Relaxed structures from a DFT study of these cases:
- bis(cyclopentadienyl)dimethylhafnium adsorbed on Cu2O(100) with 5.6 bridging OH per nm² (a model of copper's native oxide)
- the reaction O-H* + HfCp2Me2 → O-Hf(C5H5)2Me* + CH4 (HfCp2Me2 = bis(cyclopentadienyl)dimethylhafnium) on Cu2O(100) with 5.6 bridging OH per nm² (a model of copper's native oxide)
- the reaction HfCp2Me2 → Hf(C5H5)2Me* + Me* (with one of the surface's OH pulled off it and onto the Hf in the product's settled form, so that the unit has no bond to the surface; HfCp2Me2 = bis(cyclopentadienyl)dimethylhafnium) on Cu2O(100) with 5.6 bridging OH per nm² (a model of copper's native oxide)

They can include metastable forms and reference structures, such as a clean host or a free molecule. Learned potentials proposed many of the starting structures, and made any amorphous part.

A slab (C12Cu64H32HfO40), relaxed in r2SCAN+rVV10 with the first 56 atoms held:
149
Lattice="11.9648 0 0 0 11.9648 0 0 0 30" pbc="T T F"
H 2.984 0.804 6.008
H 8.967 0.816 6.012
H 5.975 3.802 6.002
H 11.955 3.81 6.005
H 2.991 6.791 6.003
H 8.97 6.787 6
H -0.001 9.783 6.015
H 5.982 9.79 6.003
O 5.976 2.989 6.521
O 11.957 2.994 6.521
O 2.989 5.976 6.522
O 8.971 5.975 6.521
O 5.98 8.975 6.521
O 11.962 8.967 6.53
O 2.984 11.954 6.526
O 8.966 11.963 6.525
Cu 1.565 0.014 7.71
Cu 4.402 0.014 7.711
Cu 7.549 0.019 7.712
Cu 10.384 0.017 7.71
Cu 1.411 3.013 7.706
Cu 4.558 3.011 7.706
Cu 7.394 3.013 7.707
Cu 10.54 3.014 7.707
Cu 1.57 6.001 7.706
Cu 4.406 5.999 7.708
Cu 7.552 5.999 7.706
Cu 10.388 6.001 7.708
Cu 1.416 8.988 7.714
Cu 4.563 8.997 7.706
Cu 7.397 8.995 7.708
Cu 10.542 8.988 7.713
O 5.975 0.001 8.656
O 2.984 2.988 8.651
O 8.967 2.99 8.653
O 5.98 5.982 8.652
O 11.962 5.983 8.652
O 2.992 8.972 8.655
O 8.968 8.971 8.656
O 11.957 11.963 8.655
Cu 2.983 1.487 9.714
Cu 5.978 1.505 9.71
Cu 8.969 1.488 9.714
Cu 11.958 1.503 9.708
Cu 2.985 4.491 9.708
Cu 5.98 4.481 9.716
Cu 8.97 4.493 9.71
Cu 11.96 4.482 9.714
Cu 2.989 7.469 9.715
Cu 5.978 7.486 9.708
Cu 8.969 7.469 9.718
Cu 11.961 7.485 9.71
Cu 2.986 10.476 9.71
Cu 5.977 10.464 9.718
Cu 8.969 10.476 9.71
Cu 11.958 10.46 9.715
O 6.018 2.99 10.791
O 11.947 2.991 10.788
O 2.932 5.977 10.785
O 8.975 5.978 10.799
O 6.019 8.971 10.789
O 11.948 8.969 10.792
O 2.976 11.962 10.791
O 8.972 11.962 10.788
Cu 1.484 2.948 11.848
Cu 4.517 2.95 11.847
Cu 4.446 5.976 11.825
Cu 7.462 5.976 11.848
Cu 4.518 9.004 11.848
Cu 7.505 2.997 11.876
Cu 10.48 3.008 11.893
Cu 1.442 5.976 11.867
Cu 10.442 5.977 11.908
Cu 10.479 8.945 11.896
Cu 1.485 9.005 11.851
Cu 7.505 8.956 11.876
Cu 1.485 11.958 11.867
Cu 4.476 11.959 11.856
Cu 7.488 11.96 11.868
Cu 10.457 11.959 11.867
O 3.003 2.897 12.885
O 5.941 5.977 12.889
O 3.005 9.054 12.887
O 5.98 11.959 12.914
O 11.951 11.957 12.932
O 8.991 3.018 12.966
O 11.936 5.977 12.977
O 8.99 8.933 12.968
Cu 5.987 4.383 13.818
Cu 2.978 4.507 13.76
Cu 2.978 7.443 13.76
Cu 5.99 7.57 13.818
Cu 2.99 1.372 13.905
Cu 8.998 1.428 13.884
Cu 0.034 1.558 13.888
Cu 5.997 1.558 13.869
Cu 0.067 4.399 13.912
Cu 8.839 4.574 13.932
Cu 8.839 7.377 13.933
Cu 0.067 7.555 13.914
Cu 0.034 10.393 13.89
Cu 6 10.395 13.869
Cu 8.997 10.524 13.884
Cu 2.991 10.579 13.906
O 2.944 5.975 14.876
O 5.979 2.982 15.044
O 5.985 8.97 15.044
O 8.966 11.959 15.049
O 0.043 2.967 15.078
O 8.763 5.975 15.129
O 0.043 8.985 15.081
O 2.919 11.958 15.131
H 3.731 5.975 15.441
H 6.809 2.992 15.539
H 6.815 8.961 15.538
H 0.84 2.931 15.622
H 7.925 5.975 15.615
H 0.841 9.022 15.625
H 9.771 11.958 15.583
H 3.703 11.958 15.694
H 5.586 5.978 15.922
H 4.006 3.653 16.242
H 4.013 8.301 16.237
H 1.6 4.761 16.771
H 1.604 7.197 16.764
C 5.735 5.976 17.012
C 3.557 3.795 17.215
H 6.33 5.083 17.24
H 6.332 6.867 17.242
C 3.561 8.162 17.21
C 2.294 4.366 17.499
C 2.297 7.593 17.493
C 4.163 3.452 18.444
Hf 3.954 5.98 18.421
C 4.166 8.508 18.439
H 5.149 3.026 18.562
H 5.151 8.932 18.558
C 2.122 4.365 18.908
C 2.122 7.598 18.901
H 1.252 4.718 19.44
H 1.251 7.247 19.432
C 3.278 3.795 19.488
C 3.277 8.168 19.482
H 5.847 5.097 20.308
C 5.202 5.982 20.28
H 5.846 6.867 20.305
H 3.463 3.668 20.543
H 3.46 8.298 20.537
H 4.631 5.983 21.215

A slab (C12Cu64H32HfO40), relaxed in r2SCAN+rVV10 with the first 56 atoms held:
149
Lattice="11.9648 0 0 0 11.9648 0 0 0 30" pbc="T T F"
H 2.984 0.804 6.008
H 8.967 0.816 6.012
H 5.975 3.802 6.002
H 11.955 3.81 6.005
H 2.991 6.791 6.003
H 8.97 6.787 6
H -0.001 9.783 6.015
H 5.982 9.79 6.003
O 5.976 2.989 6.521
O 11.957 2.994 6.521
O 2.989 5.976 6.522
O 8.971 5.975 6.521
O 5.98 8.975 6.521
O 11.962 8.967 6.53
O 2.984 11.954 6.526
O 8.966 11.963 6.525
Cu 1.565 0.014 7.71
Cu 4.402 0.014 7.711
Cu 7.549 0.019 7.712
Cu 10.384 0.017 7.71
Cu 1.411 3.013 7.706
Cu 4.558 3.011 7.706
Cu 7.394 3.013 7.707
Cu 10.54 3.014 7.707
Cu 1.57 6.001 7.706
Cu 4.406 5.999 7.708
Cu 7.552 5.999 7.706
Cu 10.388 6.001 7.708
Cu 1.416 8.988 7.714
Cu 4.563 8.997 7.706
Cu 7.397 8.995 7.708
Cu 10.542 8.988 7.713
O 5.975 0.001 8.656
O 2.984 2.988 8.651
O 8.967 2.99 8.653
O 5.98 5.982 8.652
O 11.962 5.983 8.652
O 2.992 8.972 8.655
O 8.968 8.971 8.656
O 11.957 11.963 8.655
Cu 2.983 1.487 9.714
Cu 5.978 1.505 9.71
Cu 8.969 1.488 9.714
Cu 11.958 1.503 9.708
Cu 2.985 4.491 9.708
Cu 5.98 4.481 9.716
Cu 8.97 4.493 9.71
Cu 11.96 4.482 9.714
Cu 2.989 7.469 9.715
Cu 5.978 7.486 9.708
Cu 8.969 7.469 9.718
Cu 11.961 7.485 9.71
Cu 2.986 10.476 9.71
Cu 5.977 10.464 9.718
Cu 8.969 10.476 9.71
Cu 11.958 10.46 9.715
O 0.004 2.989 10.794
O 5.927 2.99 10.787
O 2.975 5.976 10.789
O 9.009 5.978 10.792
O 5.97 8.971 10.79
O 11.963 8.97 10.791
O 2.975 11.963 10.791
O 9.007 11.962 10.79
Cu 7.443 2.986 11.824
Cu 10.456 2.986 11.844
Cu 4.476 6.012 11.849
Cu 7.508 6.012 11.85
Cu 7.508 11.923 11.85
Cu 1.508 0.011 11.895
Cu 10.496 0.001 11.874
Cu 1.47 2.986 11.906
Cu 4.439 2.986 11.87
Cu 1.509 5.954 11.894
Cu 10.496 5.965 11.878
Cu 1.485 8.967 11.868
Cu 4.478 8.968 11.866
Cu 7.467 8.965 11.857
Cu 10.478 8.962 11.87
Cu 4.476 11.923 11.851
O 8.938 2.984 12.889
O 5.993 6.065 12.887
O 2.981 8.965 12.932
O 8.97 8.957 12.917
O 5.994 11.873 12.888
O 0.017 0.018 12.964
O 2.965 2.984 12.975
O 0.019 5.945 12.966
Cu 8.997 1.385 13.812
Cu 5.983 1.523 13.754
Cu 5.986 4.457 13.762
Cu 8.987 4.579 13.819
Cu 3.048 1.406 13.912
Cu 11.839 1.578 13.926
Cu 11.838 4.386 13.928
Cu 3.049 4.562 13.913
Cu 3.019 7.4 13.89
Cu 8.994 7.395 13.875
Cu 0.03 7.532 13.888
Cu 5.98 7.588 13.908
Cu 5.979 10.347 13.905
Cu 0.028 10.394 13.885
Cu 3.018 10.531 13.888
Cu 9.006 10.522 13.868
O 5.961 2.988 14.873
O 9.002 11.949 15.038
O 11.767 2.981 15.121
O 3.022 5.991 15.081
O 8.98 5.973 15.053
O 5.906 8.969 15.131
O 11.963 8.964 15.056
O 3.018 11.941 15.078
H 6.752 2.985 15.431
H 9.812 5.964 15.544
H 9.839 11.959 15.522
H 10.931 2.979 15.609
H 3.817 6.023 15.629
H 0.804 8.965 15.588
H 3.81 11.908 15.63
H 6.688 8.971 15.697
H 8.587 2.973 15.911
H 6.984 0.648 16.193
H 7.019 5.295 16.299
H 4.587 1.751 16.766
H 4.611 4.178 16.788
C 8.725 2.949 17.003
C 6.541 0.765 17.173
H 9.319 2.051 17.217
H 9.321 3.835 17.257
C 6.564 5.133 17.267
C 5.283 1.335 17.48
C 5.301 4.554 17.53
C 7.156 0.389 18.388
Hf 6.955 2.92 18.425
C 7.164 5.447 18.507
H 8.139 11.919 18.489
H 8.148 5.871 18.641
C 5.121 1.301 18.889
C 5.119 4.524 18.937
C 6.279 0.712 19.447
H 4.258 1.644 19.436
H 4.247 4.158 19.455
C 6.272 5.079 19.537
H 8.862 1.995 20.281
C 8.218 2.881 20.275
H 8.863 3.765 20.315
H 6.469 0.557 20.497
H 6.45 5.182 20.596
H 7.65 2.863 21.212

A slab (C12Cu64H32HfO40), relaxed in r2SCAN+rVV10 with the first 56 atoms held:
149
Lattice="11.9648 0 0 0 11.9648 0 0 0 30" pbc="T T F"
H 2.984 0.804 6.008
H 8.967 0.816 6.012
H 5.975 3.802 6.002
H 11.955 3.81 6.005
H 2.991 6.791 6.003
H 8.97 6.787 6
H -0.001 9.783 6.015
H 5.982 9.79 6.003
O 5.976 2.989 6.521
O 11.957 2.994 6.521
O 2.989 5.976 6.522
O 8.971 5.975 6.521
O 5.98 8.975 6.521
O 11.962 8.967 6.53
O 2.984 11.954 6.526
O 8.966 11.963 6.525
Cu 1.565 0.014 7.71
Cu 4.402 0.014 7.711
Cu 7.549 0.019 7.712
Cu 10.384 0.017 7.71
Cu 1.411 3.013 7.706
Cu 4.558 3.011 7.706
Cu 7.394 3.013 7.707
Cu 10.54 3.014 7.707
Cu 1.57 6.001 7.706
Cu 4.406 5.999 7.708
Cu 7.552 5.999 7.706
Cu 10.388 6.001 7.708
Cu 1.416 8.988 7.714
Cu 4.563 8.997 7.706
Cu 7.397 8.995 7.708
Cu 10.542 8.988 7.713
O 5.975 0.001 8.656
O 2.984 2.988 8.651
O 8.967 2.99 8.653
O 5.98 5.982 8.652
O 11.962 5.983 8.652
O 2.992 8.972 8.655
O 8.968 8.971 8.656
O 11.957 11.963 8.655
Cu 2.983 1.487 9.714
Cu 5.978 1.505 9.71
Cu 8.969 1.488 9.714
Cu 11.958 1.503 9.708
Cu 2.985 4.491 9.708
Cu 5.98 4.481 9.716
Cu 8.97 4.493 9.71
Cu 11.96 4.482 9.714
Cu 2.989 7.469 9.715
Cu 5.978 7.486 9.708
Cu 8.969 7.469 9.718
Cu 11.961 7.485 9.71
Cu 2.986 10.476 9.71
Cu 5.977 10.464 9.718
Cu 8.969 10.476 9.71
Cu 11.958 10.46 9.715
O 0.023 2.988 10.788
O 5.921 2.989 10.796
O 3.034 5.978 10.792
O 9.01 5.977 10.786
O 0.012 8.971 10.792
O 5.906 8.971 10.79
O 2.974 11.962 10.784
O 8.988 11.963 10.791
Cu 7.442 2.971 11.833
Cu 10.48 2.976 11.842
Cu 10.526 5.971 11.832
Cu 7.43 8.978 11.816
Cu 10.453 8.971 11.826
Cu 7.478 11.961 11.843
Cu 1.481 3.032 11.909
Cu 4.448 3.008 11.907
Cu 1.559 5.981 11.883
Cu 4.534 5.973 11.861
Cu 7.517 5.967 11.853
Cu 1.462 8.929 11.923
Cu 4.436 8.958 11.901
Cu 1.507 11.952 11.877
Cu 4.458 11.959 11.859
Cu 10.486 11.958 11.865
O 8.96 2.956 12.876
O 0.05 5.982 12.914
O 6.035 5.958 12.934
O 8.936 8.991 12.866
O 0.022 11.945 12.941
O 5.966 11.959 12.896
O 2.959 3.068 13.004
O 2.951 8.911 12.999
Cu 8.955 1.398 13.849
Cu 6.115 4.349 13.839
Cu 11.85 4.386 13.834
Cu 8.994 4.531 13.826
Cu 8.972 7.402 13.805
Cu 6.152 7.57 13.83
Cu 11.698 7.567 13.824
Cu 8.937 10.562 13.831
Cu 3.003 1.456 13.885
Cu 6.031 1.542 13.872
Cu 11.88 1.553 13.876
Cu 3.292 4.631 13.919
Cu 3.348 7.369 13.918
Cu 6.078 10.404 13.86
Cu 11.747 10.392 13.884
Cu 3.014 10.51 13.895
O 2.959 0.002 15.023
O 11.716 2.974 15.04
O 8.97 5.97 14.984
O 6.186 8.985 15.036
O 11.369 8.982 15.006
O 6.071 2.949 15.062
O 8.88 11.959 15.051
O 3.718 5.996 15.155
H 4.683 5.942 15.266
H 1.423 7.139 15.353
H 1.113 5.417 15.504
H 9.782 5.982 15.509
H 7.039 9.002 15.489
H 3.716 0.007 15.621
H 6.895 2.934 15.565
H 9.681 11.949 15.59
H 0.492 2.975 15.659
H 0.005 8.916 15.756
C 1.278 6.333 16.092
H 2.689 3.172 16.324
H 5.757 5.015 16.534
H 0.347 6.546 16.636
H 2.01 8.992 16.556
H 5.936 6.769 16.684
H 4.655 8.852 16.756
C 5.468 5.886 17.14
C 2.68 3.638 17.303
C 2.547 8.604 17.409
Hf 3.153 6.136 17.457
C 3.947 8.549 17.515
H 0.555 4.271 17.582
H 4.802 3.447 17.916
C 1.564 4.218 17.959
C 3.804 3.784 18.141
H 5.968 5.745 18.106
C 1.986 8.046 18.585
H 0.934 7.933 18.799
C 4.263 7.977 18.775
C 2.007 4.742 19.188
H 5.256 7.791 19.15
C 3.4 4.487 19.297
C 3.056 7.689 19.439
H 1.391 5.249 19.914
H 4.037 4.765 20.122
H 2.962 7.248 20.42

A slab (C12Cu64H32HfO40), relaxed in r2SCAN+rVV10 with the first 56 atoms held:
149
Lattice="11.9648 0 0 0 11.9648 0 0 0 30" pbc="T T F"
H 2.984 0.804 6.008
H 8.967 0.816 6.012
H 5.975 3.802 6.002
H 11.955 3.81 6.005
H 2.991 6.791 6.003
H 8.97 6.787 6
H -0.001 9.783 6.015
H 5.982 9.79 6.003
O 5.976 2.989 6.521
O 11.957 2.994 6.521
O 2.989 5.976 6.522
O 8.971 5.975 6.521
O 5.98 8.975 6.521
O 11.962 8.967 6.53
O 2.984 11.954 6.526
O 8.966 11.963 6.525
Cu 1.565 0.014 7.71
Cu 4.402 0.014 7.711
Cu 7.549 0.019 7.712
Cu 10.384 0.017 7.71
Cu 1.411 3.013 7.706
Cu 4.558 3.011 7.706
Cu 7.394 3.013 7.707
Cu 10.54 3.014 7.707
Cu 1.57 6.001 7.706
Cu 4.406 5.999 7.708
Cu 7.552 5.999 7.706
Cu 10.388 6.001 7.708
Cu 1.416 8.988 7.714
Cu 4.563 8.997 7.706
Cu 7.397 8.995 7.708
Cu 10.542 8.988 7.713
O 5.975 0.001 8.656
O 2.984 2.988 8.651
O 8.967 2.99 8.653
O 5.98 5.982 8.652
O 11.962 5.983 8.652
O 2.992 8.972 8.655
O 8.968 8.971 8.656
O 11.957 11.963 8.655
Cu 2.983 1.487 9.714
Cu 5.978 1.505 9.71
Cu 8.969 1.488 9.714
Cu 11.958 1.503 9.708
Cu 2.985 4.491 9.708
Cu 5.98 4.481 9.716
Cu 8.97 4.493 9.71
Cu 11.96 4.482 9.714
Cu 2.989 7.469 9.715
Cu 5.978 7.486 9.708
Cu 8.969 7.469 9.718
Cu 11.961 7.485 9.71
Cu 2.986 10.476 9.71
Cu 5.977 10.464 9.718
Cu 8.969 10.476 9.71
Cu 11.958 10.46 9.715
O 6.005 2.99 10.795
O 11.947 2.99 10.784
O 3.002 5.976 10.787
O 8.952 5.976 10.792
O 0.001 8.97 10.795
O 5.964 8.971 10.791
O 2.999 11.962 10.789
O 8.953 11.964 10.79
Cu 1.497 2.986 11.828
Cu 4.506 2.987 11.859
Cu 7.487 2.986 11.887
Cu 10.46 2.986 11.864
Cu 1.507 6.018 11.853
Cu 4.484 5.975 11.873
Cu 7.469 5.977 11.878
Cu 10.449 6.016 11.854
Cu 1.489 8.968 11.878
Cu 4.484 8.968 11.881
Cu 7.456 8.968 11.863
Cu 10.468 8.968 11.861
Cu 1.505 11.918 11.856
Cu 10.448 11.92 11.855
Cu 4.483 11.961 11.874
Cu 7.471 11.959 11.876
O 2.992 2.985 12.899
O 5.976 5.979 12.947
O 11.962 6.072 12.896
O 2.987 8.968 12.948
O 8.962 8.968 12.917
O 11.959 11.865 12.899
O 5.977 11.957 12.945
O 8.985 2.985 12.961
Cu 2.982 1.408 13.846
Cu 0.027 1.513 13.763
Cu 0.027 4.459 13.761
Cu 2.98 4.563 13.846
Cu 8.979 1.405 13.899
Cu 5.971 1.568 13.886
Cu 5.971 4.404 13.888
Cu 8.978 4.565 13.898
Cu 2.989 7.397 13.896
Cu 8.949 7.406 13.88
Cu 5.979 7.553 13.893
Cu 11.93 7.592 13.92
Cu 11.929 10.344 13.921
Cu 5.98 10.384 13.892
Cu 2.991 10.539 13.896
Cu 8.948 10.531 13.88
O 0.008 2.987 14.864
O 2.937 0.007 15.061
O 5.921 2.985 15.069
O 2.933 5.964 15.061
O 8.891 5.994 15.067
O 5.942 8.969 15.081
O 11.831 8.967 15.147
O 8.892 11.941 15.069
H 0.78 2.989 15.449
H 3.739 0.034 15.599
H 6.718 2.985 15.613
H 3.735 5.938 15.599
H 6.751 8.969 15.608
H 9.655 6.026 15.659
H 0.638 8.967 15.725
H 9.657 11.908 15.659
H 2.501 2.94 16.126
H 0.914 0.643 16.337
H 0.892 5.332 16.328
H 10.433 1.762 16.536
H 10.419 4.195 16.532
C 0.341 0.788 17.243
C 2.459 2.993 17.224
C 0.32 5.187 17.234
C 11 4.603 17.348
C 11.016 1.362 17.353
H 3.022 3.896 17.488
H 3.039 2.126 17.566
C 0.778 0.458 18.545
Hf 0.568 2.991 18.454
C 0.754 5.527 18.534
C 10.657 1.372 18.727
C 10.641 4.596 18.721
H 1.739 0.038 18.799
H 1.712 5.956 18.787
H 9.726 1.73 19.136
H 9.713 4.232 19.132
C 11.726 0.811 19.459
C 11.706 5.17 19.45
C 1.623 3.001 20.43
H 11.771 0.695 20.531
H 2.265 2.119 20.529
H 2.258 3.89 20.519
H 11.749 5.291 20.521
H 0.956 3.004 21.299

A slab (C12Cu64H32HfO40), relaxed in r2SCAN+rVV10 with the first 56 atoms held:
149
Lattice="11.9648 0 0 0 11.9648 0 0 0 30" pbc="T T F"
H 2.984 0.804 6.008
H 8.967 0.816 6.012
H 5.975 3.802 6.002
H 11.955 3.81 6.005
H 2.991 6.791 6.003
H 8.97 6.787 6
H -0.001 9.783 6.015
H 5.982 9.79 6.003
O 5.976 2.989 6.521
O 11.957 2.994 6.521
O 2.989 5.976 6.522
O 8.971 5.975 6.521
O 5.98 8.975 6.521
O 11.962 8.967 6.53
O 2.984 11.954 6.526
O 8.966 11.963 6.525
Cu 1.565 0.014 7.71
Cu 4.402 0.014 7.711
Cu 7.549 0.019 7.712
Cu 10.384 0.017 7.71
Cu 1.411 3.013 7.706
Cu 4.558 3.011 7.706
Cu 7.394 3.013 7.707
Cu 10.54 3.014 7.707
Cu 1.57 6.001 7.706
Cu 4.406 5.999 7.708
Cu 7.552 5.999 7.706
Cu 10.388 6.001 7.708
Cu 1.416 8.988 7.714
Cu 4.563 8.997 7.706
Cu 7.397 8.995 7.708
Cu 10.542 8.988 7.713
O 5.975 0.001 8.656
O 2.984 2.988 8.651
O 8.967 2.99 8.653
O 5.98 5.982 8.652
O 11.962 5.983 8.652
O 2.992 8.972 8.655
O 8.968 8.971 8.656
O 11.957 11.963 8.655
Cu 2.983 1.487 9.714
Cu 5.978 1.505 9.71
Cu 8.969 1.488 9.714
Cu 11.958 1.503 9.708
Cu 2.985 4.491 9.708
Cu 5.98 4.481 9.716
Cu 8.97 4.493 9.71
Cu 11.96 4.482 9.714
Cu 2.989 7.469 9.715
Cu 5.978 7.486 9.708
Cu 8.969 7.469 9.718
Cu 11.961 7.485 9.71
Cu 2.986 10.476 9.71
Cu 5.977 10.464 9.718
Cu 8.969 10.476 9.71
Cu 11.958 10.46 9.715
O 0.003 2.989 10.788
O 5.899 2.99 10.791
O 3.024 5.977 10.794
O 9.022 5.979 10.788
O 0.026 8.97 10.792
O 5.942 8.972 10.795
O 2.976 11.962 10.783
O 8.98 11.961 10.789
Cu 7.475 0.009 11.844
Cu 7.419 2.981 11.823
Cu 10.445 2.979 11.823
Cu 7.524 5.982 11.849
Cu 10.53 5.978 11.848
Cu 7.461 8.979 11.837
Cu 4.461 0.011 11.855
Cu 1.453 3.026 11.918
Cu 4.425 3.004 11.9
Cu 1.559 5.961 11.902
Cu 4.528 5.978 11.858
Cu 1.496 8.923 11.896
Cu 4.463 8.945 11.897
Cu 10.492 8.97 11.857
Cu 1.506 11.961 11.871
Cu 10.478 11.95 11.857
O 5.967 0.035 12.897
O 8.928 2.962 12.867
O 0.051 5.952 12.938
O 6.036 5.99 12.921
O 8.973 8.984 12.891
O 0.015 11.95 12.926
O 2.939 3.052 12.998
O 2.975 8.886 12.99
Cu 8.929 1.394 13.835
Cu 6.116 4.387 13.838
Cu 11.696 4.362 13.834
Cu 8.964 4.544 13.815
Cu 8.994 7.411 13.841
Cu 6.102 7.602 13.82
Cu 3.006 1.442 13.876
Cu 11.749 1.538 13.871
Cu 6.036 1.585 13.875
Cu 3.325 4.604 13.913
Cu 3.26 7.326 13.927
Cu 11.938 7.545 13.859
Cu 6.023 10.442 13.853
Cu 11.94 10.378 13.868
Cu 3.013 10.498 13.872
Cu 8.959 10.547 13.854
O 11.391 2.938 15.008
O 8.959 5.972 14.997
O 6.035 9.019 15.019
O 2.976 11.951 15.012
O 8.881 11.957 15.048
O 6.103 2.992 15.068
O 11.884 8.964 15.052
O 3.692 5.967 15.166
H 4.657 6.035 15.262
H 6.951 2.967 15.53
H 9.764 5.953 15.53
H 1.159 6.19 15.516
H 9.681 0.01 15.589
H 1.552 4.473 15.599
H 0.719 8.991 15.592
H 6.833 9.026 15.563
H 3.754 11.951 15.582
H 0.077 3.011 15.716
C 1.352 5.364 16.216
H 3.504 2.809 16.36
H 6.013 5.504 16.457
H 3.016 8.782 16.46
H 5.642 7.223 16.627
H 0.426 5.189 16.78
C 5.494 6.241 17.091
C 3.484 3.254 17.347
H 0.674 7.67 17.263
C 2.819 8.28 17.4
Hf 3.233 5.776 17.521
H 5.625 3.679 17.713
C 1.6 7.694 17.814
H 1.32 3.236 17.889
H 6.057 6.254 18.033
C 2.336 3.487 18.146
C 4.607 3.715 18.06
C 3.769 8.083 18.43
H 4.792 8.418 18.413
C 1.806 7.103 19.077
C 2.751 4.107 19.338
C 4.159 4.27 19.279
C 3.151 7.35 19.461
H 1.06 6.579 19.654
H 4.783 4.711 20.041
H 2.111 4.405 20.154
H 3.616 7.042 20.385

A slab (C12Cu64H32HfO40), relaxed in r2SCAN+rVV10 with the first 56 atoms held:
149
Lattice="11.9648 0 0 0 11.9648 0 0 0 30" pbc="T T F"
H 2.984 0.804 6.008
H 8.967 0.816 6.012
H 5.975 3.802 6.002
H 11.955 3.81 6.005
H 2.991 6.791 6.003
H 8.97 6.787 6
H -0.001 9.783 6.015
H 5.982 9.79 6.003
O 5.976 2.989 6.521
O 11.957 2.994 6.521
O 2.989 5.976 6.522
O 8.971 5.975 6.521
O 5.98 8.975 6.521
O 11.962 8.967 6.53
O 2.984 11.954 6.526
O 8.966 11.963 6.525
Cu 1.565 0.014 7.71
Cu 4.402 0.014 7.711
Cu 7.549 0.019 7.712
Cu 10.384 0.017 7.71
Cu 1.411 3.013 7.706
Cu 4.558 3.011 7.706
Cu 7.394 3.013 7.707
Cu 10.54 3.014 7.707
Cu 1.57 6.001 7.706
Cu 4.406 5.999 7.708
Cu 7.552 5.999 7.706
Cu 10.388 6.001 7.708
Cu 1.416 8.988 7.714
Cu 4.563 8.997 7.706
Cu 7.397 8.995 7.708
Cu 10.542 8.988 7.713
O 5.975 0.001 8.656
O 2.984 2.988 8.651
O 8.967 2.99 8.653
O 5.98 5.982 8.652
O 11.962 5.983 8.652
O 2.992 8.972 8.655
O 8.968 8.971 8.656
O 11.957 11.963 8.655
Cu 2.983 1.487 9.714
Cu 5.978 1.505 9.71
Cu 8.969 1.488 9.714
Cu 11.958 1.503 9.708
Cu 2.985 4.491 9.708
Cu 5.98 4.481 9.716
Cu 8.97 4.493 9.71
Cu 11.96 4.482 9.714
Cu 2.989 7.469 9.715
Cu 5.978 7.486 9.708
Cu 8.969 7.469 9.718
Cu 11.961 7.485 9.71
Cu 2.986 10.476 9.71
Cu 5.977 10.464 9.718
Cu 8.969 10.476 9.71
Cu 11.958 10.46 9.715
O 5.992 2.99 10.792
O 11.946 2.991 10.787
O 2.996 5.977 10.784
O 8.997 5.977 10.795
O 5.971 8.97 10.79
O 11.928 8.969 10.79
O 2.993 11.962 10.793
O 8.972 11.963 10.795
Cu 4.51 5.976 11.827
Cu 10.464 0.001 11.874
Cu 1.476 2.949 11.853
Cu 4.497 2.94 11.857
Cu 7.483 2.987 11.869
Cu 10.465 2.989 11.873
Cu 1.511 5.978 11.863
Cu 7.504 5.98 11.866
Cu 10.488 5.971 11.875
Cu 1.449 9.004 11.866
Cu 4.475 9.011 11.856
Cu 7.456 8.969 11.87
Cu 10.436 8.97 11.863
Cu 1.504 11.96 11.872
Cu 4.484 11.954 11.873
Cu 7.485 11.952 11.878
O 0.006 0.001 12.935
O 2.984 2.894 12.9
O 8.974 2.99 12.945
O 0.027 5.977 12.941
O 5.996 5.981 12.913
O 8.947 8.974 12.941
O 2.962 9.055 12.903
O 5.983 11.941 12.942
Cu 6.025 4.398 13.848
Cu 3.071 4.501 13.768
Cu 3.087 7.448 13.765
Cu 3.002 1.371 13.921
Cu 8.97 1.415 13.889
Cu 6.013 1.555 13.879
Cu 11.952 1.563 13.899
Cu 11.953 4.399 13.88
Cu 8.984 4.563 13.894
Cu 8.966 7.397 13.886
Cu 5.995 7.555 13.866
Cu 11.841 7.566 13.854
Cu 5.98 10.371 13.899
Cu 11.867 10.409 13.897
Cu 8.957 10.55 13.887
Cu 3.011 10.576 13.923
O 3.144 5.977 14.872
O 11.653 8.978 15.032
O 8.914 0 15.078
O 6.013 2.988 15.052
O 11.872 2.987 15.063
O 8.922 5.982 15.076
O 5.953 8.949 15.09
O 2.98 11.955 15.148
H 3.983 5.962 15.349
H 6.84 2.99 15.551
H 9.715 5.999 15.628
H 6.775 8.948 15.597
H 9.718 11.959 15.613
H 3.797 0.004 15.661
H 0.665 3 15.668
H 0.35 8.922 15.735
H 0.823 6.097 16.051
H 2.335 4.013 16.315
H 2.571 8.077 16.488
H 5.023 4.502 16.718
H 4.936 7.217 16.821
C 0.945 6.633 16.982
C 1.884 7.668 17.216
C 2.159 3.858 17.389
H 1.096 3.636 17.544
C 4.971 5.119 17.606
H 2.743 2.985 17.695
C 4.903 6.531 17.659
C 0.263 6.382 18.191
H 11.481 5.618 18.351
Hf 2.693 5.722 18.536
C 1.774 8.052 18.579
C 4.939 4.633 18.932
C 4.833 6.912 19.025
H 2.349 8.822 19.069
H 4.937 3.593 19.22
C 0.771 7.258 19.176
H 4.788 7.924 19.396
C 4.867 5.737 19.808
H 0.466 7.293 20.209
H 1.017 4.634 20.518
C 2.074 4.918 20.532
H 2.657 4.023 20.775
H 4.816 5.689 20.884
H 2.203 5.615 21.368
